Relaxed structures: Cmcm NaAlF4(010) on Pca21 ZrO2(110)

2 cells of NaAlF4(010) on 1 of ZrO2(110), with [001] along [001]; the film is strained by +1.4% and −2.5% in the plane and +0.5% along its normal. The learned potential PET-MAD placed the film on the substrate, for up to three pairs of terminations. DFT then relaxed up to 6 Å on each side of the interface, with the rest of the substrate held and the rest of the film rigid, and the same atoms of each slab alone.

The interface (12 Al, 48 F, 12 Na, 40 O and 20 Zr atoms), relaxed in r2SCAN+rVV10:
132
Lattice="5.0854 0 0 0 7.3101 0 0 0 51.84" pbc="T T F"
O 3.441 0.464 6.616
O 1.215 3.359 6.583
O 3.852 3.262 6.79
Zr 0.037 4.946 7.032
Zr 5.019 1.582 7.064
O 0.856 6.869 7.125
O 3.312 5.369 7.945
Zr 2.553 3.383 8.368
Zr 2.57 7.21 8.381
O 1.28 1.692 8.693
O 3.845 1.618 8.813
O 0.772 4.556 8.805
O 3.262 3.972 10.234
O 1.264 6.861 10.186
O 3.811 6.755 10.349
Zr 0.03 1.262 10.5
Zr 5.068 5.088 10.644
O 0.712 3.098 11.1
O 3.252 1.59 11.551
Zr 2.551 6.93 12.063
Zr 2.551 3.395 12.188
O 1.272 5.247 12.315
O 0.709 0.697 12.41
O 3.814 5.114 12.443
O 3.252 0.184 13.893
O 1.272 3.077 13.86
O 3.814 2.944 13.988
Zr 0.008 4.796 14.114
Zr 0.008 1.261 14.239
O 0.709 6.601 14.751
O 3.252 5.098 15.204
Zr 2.551 3.129 15.716
Zr 2.551 6.904 15.841
O 1.272 1.446 15.967
O 3.814 1.312 16.095
O 0.709 4.205 16.062
O 3.252 3.693 17.545
O 1.272 6.585 17.512
O 3.814 6.452 17.64
Zr 0.008 0.994 17.766
Zr 0.008 4.769 17.891
O 0.709 2.799 18.404
O 3.263 1.293 18.875
Zr 2.54 6.629 19.347
Zr 2.567 3.12 19.469
O 1.271 4.952 19.617
O 0.713 0.404 19.713
O 3.809 4.832 19.756
O 1.3 2.765 21.13
O 3.299 7.101 21.193
O 3.829 2.717 21.276
Zr 0.046 4.51 21.489
Zr 0.006 0.993 21.575
O 0.788 6.352 22.033
O 3.476 4.843 22.845
Zr 2.516 2.832 22.928
Zr 2.542 6.714 23.052
O 1.296 1.176 23.196
O 3.767 1.023 23.306
O 0.952 4.009 23.26
Na 4.833 4.657 24.931
Na 5.002 1.038 25.092
F 3.231 2.999 25.123
F 1.201 6.456 25.214
F 3.581 6.46 25.295
F 0.796 2.891 25.758
F 2.382 1.04 26.539
Al 2.284 2.887 26.636
Al 2.345 6.517 26.58
F 2.333 4.714 26.753
F 3.769 2.854 27.72
F 1.03 6.605 27.821
F 3.598 6.568 27.869
F 1.278 2.795 28.107
F 4.843 1.053 29.139
F 4.887 4.712 29.068
Al 4.891 2.875 29.16
Al 4.872 6.544 29.16
F 1.018 2.885 30.429
F 3.637 2.885 30.426
F 1.018 6.54 30.429
F 3.637 6.54 30.426
Na 2.328 1.058 30.784
Na 2.328 4.713 30.784
Na 4.87 2.884 32.396
Na 4.87 6.54 32.396
F 1.093 1.058 32.757
F 3.561 1.055 32.753
F 1.093 4.713 32.757
F 3.561 4.71 32.753
Al 2.329 1.057 34.019
Al 2.329 4.712 34.019
F 2.328 2.885 34.071
F 2.328 6.54 34.071
F 1.061 1.056 35.304
F 3.603 1.059 35.297
F 1.061 4.711 35.304
F 3.603 4.714 35.297
F 4.871 2.885 36.53
F 4.871 6.54 36.53
Al 4.872 1.057 36.581
Al 4.872 4.712 36.581
F 1.018 1.058 37.847
F 3.637 1.058 37.844
F 1.018 4.713 37.847
F 3.637 4.713 37.844
Na 2.328 2.885 38.203
Na 2.328 6.54 38.203
Na 4.87 1.057 39.815
Na 4.87 4.712 39.815
F 1.093 2.885 40.175
F 3.561 2.883 40.172
F 1.093 6.54 40.175
F 3.561 6.538 40.172
Al 2.329 2.884 41.435
Al 2.329 6.539 41.435
F 2.329 1.057 41.487
F 2.329 4.712 41.487
F 1.06 2.886 42.727
F 3.607 2.884 42.715
F 1.06 6.541 42.727
F 3.607 6.539 42.715
F 4.869 1.054 43.953
Al 4.871 2.881 44.033
F 4.869 4.709 43.953
Al 4.871 6.536 44.033
F 3.61 2.883 45.242
F 3.61 6.538 45.242
Na 2.326 1.056 45.264
F 1.038 2.883 45.252
Na 2.326 4.711 45.264
F 1.038 6.538 45.252

The strained slab of Cmcm NaAlF4(010) alone (12 Al, 48 F and 12 Na atoms), relaxed in r2SCAN+rVV10:
72
Lattice="5.0854 0 0 0 7.3101 0 0 0 33.6" pbc="T T F"
Na 4.715 1.064 6.832
F 1.085 2.735 6.879
F 3.584 3.048 6.861
Na 5.042 4.718 6.851
F 3.584 6.388 6.861
F 1.085 6.702 6.88
Al 2.343 2.891 8.081
Al 2.343 6.546 8.081
F 2.61 1.064 8.151
F 2.077 4.719 8.157
F 1.089 2.749 9.399
F 3.617 3.036 9.381
F 3.617 6.403 9.382
F 1.09 6.691 9.4
F 4.767 1.066 10.607
F 5.002 4.721 10.61
Al 4.888 2.892 10.668
Al 4.888 6.548 10.668
F 1.033 2.892 11.933
F 3.652 2.892 11.93
F 1.033 6.547 11.933
F 3.652 6.547 11.93
Na 2.344 1.065 12.288
Na 2.344 4.72 12.288
Na 4.885 2.892 13.9
Na 4.885 6.547 13.9
F 1.108 1.065 14.261
F 3.576 1.062 14.257
F 1.108 4.72 14.261
F 3.576 4.717 14.257
Al 2.344 1.064 15.523
Al 2.344 4.719 15.523
F 2.343 2.892 15.575
F 2.343 6.547 15.575
F 1.076 1.063 16.808
F 3.618 1.067 16.802
F 1.076 4.718 16.808
F 3.618 4.722 16.802
F 4.886 2.893 18.035
F 4.886 6.548 18.035
Al 4.887 1.065 18.085
Al 4.887 4.72 18.085
F 3.652 1.065 19.349
F 3.652 4.72 19.349
F 1.033 1.065 19.351
F 1.033 4.72 19.351
Na 2.344 2.893 19.707
Na 2.344 6.548 19.707
Na 4.885 1.064 21.319
Na 4.885 4.719 21.319
F 1.108 2.893 21.68
F 3.576 2.89 21.676
F 1.108 6.548 21.68
F 3.576 6.545 21.676
Al 2.344 2.891 22.939
Al 2.344 6.546 22.939
F 2.344 1.064 22.992
F 2.344 4.719 22.992
F 1.075 2.893 24.231
F 3.622 2.892 24.22
F 1.075 6.548 24.231
F 3.622 6.547 24.22
F 4.884 1.061 25.457
Al 4.886 2.889 25.537
F 4.884 4.716 25.457
Al 4.886 6.544 25.537
F 3.625 2.89 26.746
F 3.625 6.545 26.746
Na 2.341 1.063 26.768
F 1.053 2.89 26.757
Na 2.341 4.718 26.768
F 1.053 6.545 26.757

The interface (12 Al, 48 F, 12 Na, 40 O and 20 Zr atoms), relaxed in r2SCAN+rVV10:
132
Lattice="5.0854 0 0 0 7.3101 0 0 0 53.76" pbc="T T F"
O 2.822 5.507 7.215
Zr 2.353 3.627 7.982
O 3.853 1.583 8.085
O 1.371 1.667 8.103
Zr 2.623 7.285 8.147
O 0.573 4.38 8.246
O 1.244 6.842 9.603
Zr 0.017 1.344 9.721
O 3.165 4.057 9.686
O 3.82 6.774 9.779
Zr 0.008 5.056 10.041
O 0.665 3.089 10.564
O 3.212 1.618 10.93
Zr 2.52 6.98 11.518
Zr 2.534 3.383 11.647
O 0.701 0.701 11.824
O 1.275 5.254 11.755
O 3.812 5.104 11.87
O 3.252 0.184 13.319
O 1.272 3.077 13.286
O 3.814 2.944 13.414
Zr 0.008 4.796 13.541
Zr 0.008 1.261 13.666
O 0.709 6.601 14.178
O 3.252 5.098 14.63
Zr 2.551 3.129 15.142
Zr 2.551 6.904 15.267
O 1.272 1.446 15.393
O 3.814 1.312 15.521
O 0.709 4.205 15.488
O 1.272 6.585 16.939
O 3.252 3.693 16.971
O 3.814 6.452 17.066
Zr 0.008 0.994 17.193
Zr 0.008 4.769 17.318
O 0.709 2.799 17.83
O 3.252 1.297 18.282
Zr 2.551 6.637 18.794
Zr 2.551 3.102 18.919
O 1.272 4.954 19.046
O 0.709 0.403 19.14
O 3.814 4.821 19.173
O 1.27 2.777 20.578
O 3.242 7.204 20.635
O 3.819 2.64 20.716
Zr 0.002 4.505 20.82
Zr 5.082 0.938 20.955
O 0.682 6.293 21.502
O 3.233 4.806 21.893
Zr 2.548 2.84 22.438
O 1.276 1.122 22.696
Zr 2.556 6.562 22.661
O 0.68 3.897 22.755
O 3.802 1.033 22.879
O 3.167 3.485 24.213
O 1.278 6.276 24.299
Zr 0.057 0.599 24.382
O 3.868 6.216 24.353
Zr 4.976 4.343 24.504
O 0.433 2.452 25.064
Na 2.379 2.57 26.186
Na 2.577 6.169 26.193
F 3.838 0.794 26.51
F 1.016 4.62 26.557
F 1.166 0.477 26.686
F 3.72 4.3 26.718
Al 4.986 0.737 27.885
F 0.127 2.567 27.931
Al 4.984 4.398 27.932
F 4.735 6.224 28.022
F 3.651 0.907 29.102
F 1.245 4.518 29.113
F 1.116 0.64 29.214
F 3.781 4.241 29.245
Al 2.436 0.759 30.449
F 2.333 2.584 30.419
F 2.551 6.239 30.386
Al 2.453 4.408 30.46
F 1.21 0.76 31.715
F 3.676 0.76 31.718
F 1.21 4.415 31.715
F 3.676 4.415 31.718
Na 4.986 2.588 32.073
Na 4.986 6.243 32.073
Na 2.443 0.759 33.686
Na 2.443 4.414 33.686
F 1.133 2.585 34.043
F 3.751 2.588 34.046
F 1.133 6.24 34.043
F 3.751 6.243 34.046
Al 4.987 2.586 35.308
Al 4.987 6.241 35.308
F 4.986 0.759 35.36
F 4.986 4.415 35.36
F 1.175 2.589 36.587
F 3.719 2.586 36.593
F 1.175 6.244 36.587
F 3.719 6.241 36.593
F 2.443 0.76 37.82
F 2.443 4.415 37.82
Al 2.444 2.587 37.871
Al 2.444 6.242 37.871
F 1.21 2.587 39.134
F 3.676 2.587 39.137
F 1.21 6.242 39.134
F 3.676 6.242 39.137
Na 4.986 0.76 39.492
Na 4.986 4.415 39.492
Na 2.443 2.587 41.104
Na 2.443 6.242 41.104
F 1.133 0.757 41.461
F 3.751 0.76 41.465
F 1.133 4.412 41.461
F 3.751 4.415 41.465
Al 4.987 0.759 42.724
Al 4.987 4.414 42.724
F 4.986 2.587 42.777
F 4.986 6.242 42.777
F 1.179 0.759 44.005
F 3.718 0.761 44.016
F 1.179 4.414 44.005
F 3.718 4.416 44.016
F 2.442 2.584 45.243
F 2.442 6.239 45.243
Al 2.443 0.756 45.322
Al 2.443 4.411 45.322
F 1.182 0.757 46.531
F 3.696 0.758 46.542
F 1.182 4.412 46.531
F 3.696 4.413 46.542
Na 4.983 2.586 46.553
Na 4.983 6.241 46.553
